Relaxed surfaces of LiCu3 (I4/mmm)

Miller indices refer to the conventional cell with roughly a = 3.6 Å, c = 7.2 Å. A slab's termination, or an adsorbate's site, needn't be the most stable one. Unless it was free, the lattice is the bulk crystal's, which may come from another functional.

A (112) slab (12 Cu and 4 Li atoms), relaxed in RPBE:
16
Lattice="4.5337 0 0 0 5.2074 0 0 0 20.5345" pbc="T T F"
Li 1.54 2.604 6.773
Cu 1.532 0 7.157
Cu 3.808 1.259 7.186
Cu 3.808 3.949 7.186
Cu 2.266 1.315 9.206
Cu 0.044 2.604 9.187
Cu 2.266 3.893 9.206
Li 0.008 0 9.263
Cu 2.995 0 11.348
Cu 0.772 1.289 11.329
Li 3.03 2.604 11.271
Cu 0.772 3.919 11.329
Cu 3.764 1.345 13.348
Cu 3.764 3.862 13.348
Cu 1.506 2.604 13.377
Li 1.499 0 13.761

A (112) slab with O added as an adsorbate (24 Cu, 8 Li and 1 O atoms), relaxed in RPBE with the first 16 atoms held:
33
Lattice="4.5337 5.2074 0 -4.5337 5.2074 0 0 0 20.5345" pbc="T T F"
Li 1.54 2.604 5.523
Li 1.54 7.811 5.523
Cu -0.725 1.259 5.936
Cu -0.725 3.949 5.936
Cu -3.001 5.207 5.907
Cu 1.532 5.207 5.907
Cu -0.725 6.466 5.936
Cu -0.725 9.156 5.936
Cu 0.044 2.604 7.937
Cu 0.044 7.811 7.937
Cu -2.267 3.893 7.956
Cu 2.266 3.893 7.956
Li -4.525 5.207 8.013
Li 0.008 5.207 8.013
Cu -2.267 6.522 7.956
Cu 2.266 6.522 7.956
Li -1.511 2.602 10.032
Li -1.511 7.813 10.032
Cu 0.747 1.278 10.085
Cu 0.712 3.917 10.09
Cu -1.555 5.207 10.134
Cu 2.927 5.207 10.086
Cu 0.712 6.498 10.09
Cu 0.747 9.137 10.085
Cu -0.762 1.267 12.096
Cu 1.528 2.594 12.08
Cu 1.528 7.821 12.08
Cu -0.762 9.148 12.096
Cu -0.735 3.725 12.232
Cu -0.735 6.69 12.232
Li 1.165 5.207 13.23
Li -2.614 5.207 13.254
O -0.731 5.207 13.451

A (112) slab with O added as an adsorbate (24 Cu, 8 Li and 1 O atoms), relaxed in RPBE with the first 16 atoms held:
33
Lattice="4.5337 5.2074 0 -4.5337 5.2074 0 0 0 20.5345" pbc="T T F"
Li 1.54 2.604 5.523
Li 1.54 7.811 5.523
Cu -0.725 1.259 5.936
Cu -0.725 3.949 5.936
Cu -3.001 5.207 5.907
Cu 1.532 5.207 5.907
Cu -0.725 6.466 5.936
Cu -0.725 9.156 5.936
Cu 0.044 2.604 7.937
Cu 0.044 7.811 7.937
Cu -2.267 3.893 7.956
Cu 2.266 3.893 7.956
Li -4.525 5.207 8.013
Li 0.008 5.207 8.013
Cu -2.267 6.522 7.956
Cu 2.266 6.522 7.956
Li -1.516 2.577 10.008
Cu 0.754 1.276 10.082
Cu 0.779 3.872 10.138
Cu -1.542 5.194 10.084
Cu 2.979 5.186 10.067
Cu 0.719 6.471 10.122
Li -1.519 7.791 10.064
Cu 0.779 9.12 10.075
Cu -0.84 1.283 12.083
Cu -0.805 3.783 12.052
Cu 1.492 7.81 12.104
Cu -0.715 9.128 12.065
Cu 1.409 2.55 12.247
Cu -0.747 6.517 12.183
Li 1.467 5.168 12.457
Li -3 5.134 13.124
O -2.14 6.685 13.421

A (112) slab (24 Cu and 8 Li atoms), relaxed in RPBE with the first 16 atoms held:
32
Lattice="4.5337 5.2074 0 -4.5337 5.2074 0 0 0 20.5345" pbc="T T F"
Li 1.54 2.604 5.523
Li 1.54 7.811 5.523
Cu -0.725 1.259 5.936
Cu -0.725 3.949 5.936
Cu -3.001 5.207 5.907
Cu 1.532 5.207 5.907
Cu -0.725 6.466 5.936
Cu -0.725 9.156 5.936
Cu 0.044 2.604 7.937
Cu 0.044 7.811 7.937
Cu -2.267 3.893 7.956
Cu 2.266 3.893 7.956
Li -4.525 5.207 8.013
Li 0.008 5.207 8.013
Cu -2.267 6.522 7.956
Cu 2.266 6.522 7.956
Li -1.539 2.603 10.029
Li -1.539 7.812 10.029
Cu 0.734 1.291 10.085
Cu 0.735 3.917 10.087
Cu -1.568 5.207 10.094
Cu 2.966 5.207 10.095
Cu 0.735 6.498 10.087
Cu 0.734 9.124 10.085
Cu -0.825 1.344 12.11
Cu 1.453 2.603 12.144
Cu -0.825 3.867 12.112
Cu -0.825 6.547 12.112
Cu 1.453 7.812 12.144
Cu -0.825 9.071 12.11
Li -3.091 5.207 12.529
Li 1.445 5.207 12.524

A (112) slab with CO added as an adsorbate (1 C, 24 Cu, 8 Li and 1 O atoms), relaxed in RPBE with the first 16 atoms held:
34
Lattice="4.5337 5.2074 0 -4.5337 5.2074 0 0 0 20.5345" pbc="T T F"
Li 1.54 2.604 5.523
Li 1.54 7.811 5.523
Cu -0.725 1.259 5.936
Cu -0.725 3.949 5.936
Cu -3.001 5.207 5.907
Cu 1.532 5.207 5.907
Cu -0.725 6.466 5.936
Cu -0.725 9.156 5.936
Cu 0.044 2.604 7.937
Cu 0.044 7.811 7.937
Cu -2.267 3.893 7.956
Cu 2.266 3.893 7.956
Li -4.525 5.207 8.013
Li 0.008 5.207 8.013
Cu -2.267 6.522 7.956
Cu 2.266 6.522 7.956
Li -1.519 2.604 9.992
Li -1.513 7.812 10.014
Cu 0.731 1.293 10.097
Cu 0.731 3.915 10.097
Cu -1.56 5.198 10.112
Cu 2.973 5.218 10.111
Cu 0.774 6.505 10.103
Cu 0.774 9.117 10.103
Cu 1.526 2.605 12.104
Cu -0.785 6.55 12.1
Cu -0.785 9.075 12.1
Cu -0.779 1.324 12.155
Cu -0.779 3.885 12.155
Cu 1.45 7.812 12.184
Li -3.048 5.223 12.549
Li 1.486 5.193 12.549
C -1.617 2.604 13.558
O -1.574 2.605 14.75

A (112) slab with CO added as an adsorbate (1 C, 24 Cu, 8 Li and 1 O atoms), relaxed in RPBE with the first 16 atoms held:
34
Lattice="4.5337 5.2074 0 -4.5337 5.2074 0 0 0 20.5345" pbc="T T F"
Li 1.54 2.604 5.523
Li 1.54 7.811 5.523
Cu -0.725 1.259 5.936
Cu -0.725 3.949 5.936
Cu -3.001 5.207 5.907
Cu 1.532 5.207 5.907
Cu -0.725 6.466 5.936
Cu -0.725 9.156 5.936
Cu 0.044 2.604 7.937
Cu 0.044 7.811 7.937
Cu -2.267 3.893 7.956
Cu 2.266 3.893 7.956
Li -4.525 5.207 8.013
Li 0.008 5.207 8.013
Cu -2.267 6.522 7.956
Cu 2.266 6.522 7.956
Li -1.507 2.585 10.044
Li -1.506 7.83 10.044
Cu 0.739 1.278 10.102
Cu 0.765 3.918 10.081
Cu -1.549 5.207 10.097
Cu 2.982 5.207 10.082
Cu 0.765 6.496 10.081
Cu 0.739 9.136 10.102
Cu 1.515 2.612 12.117
Cu -0.774 3.846 12.093
Cu -0.774 6.566 12.093
Cu 1.515 7.8 12.117
Cu -0.751 1.314 12.218
Cu -0.751 9.099 12.218
Li 1.46 5.206 12.52
Li -2.99 5.206 12.561
C 3.789 5.21 13.718
O 3.727 5.208 14.897

A (112) slab with CO added as an adsorbate (1 C, 24 Cu, 8 Li and 1 O atoms), relaxed in RPBE with the first 16 atoms held:
34
Lattice="4.5337 5.2074 0 -4.5337 5.2074 0 0 0 20.5345" pbc="T T F"
Li 1.54 2.604 5.523
Li 1.54 7.811 5.523
Cu -0.725 1.259 5.936
Cu -0.725 3.949 5.936
Cu -3.001 5.207 5.907
Cu 1.532 5.207 5.907
Cu -0.725 6.466 5.936
Cu -0.725 9.156 5.936
Cu 0.044 2.604 7.937
Cu 0.044 7.811 7.937
Cu -2.267 3.893 7.956
Cu 2.266 3.893 7.956
Li -4.525 5.207 8.013
Li 0.008 5.207 8.013
Cu -2.267 6.522 7.956
Cu 2.266 6.522 7.956
Li -1.518 2.604 10.026
Li -1.551 7.811 10.035
Cu -1.563 5.204 10.081
Cu 2.971 5.21 10.081
Cu 0.745 6.494 10.072
Cu 0.745 9.128 10.072
Cu 0.772 1.312 10.16
Cu 0.772 3.895 10.16
Cu -0.875 1.338 12.104
Cu -0.875 3.869 12.104
Cu -0.829 6.533 12.076
Cu 1.422 7.811 12.123
Cu -0.829 9.089 12.076
Cu 1.408 2.604 12.309
Li -3.117 5.2 12.514
Li 1.417 5.214 12.514
C 1.654 2.604 14.154
O 1.809 2.604 15.304
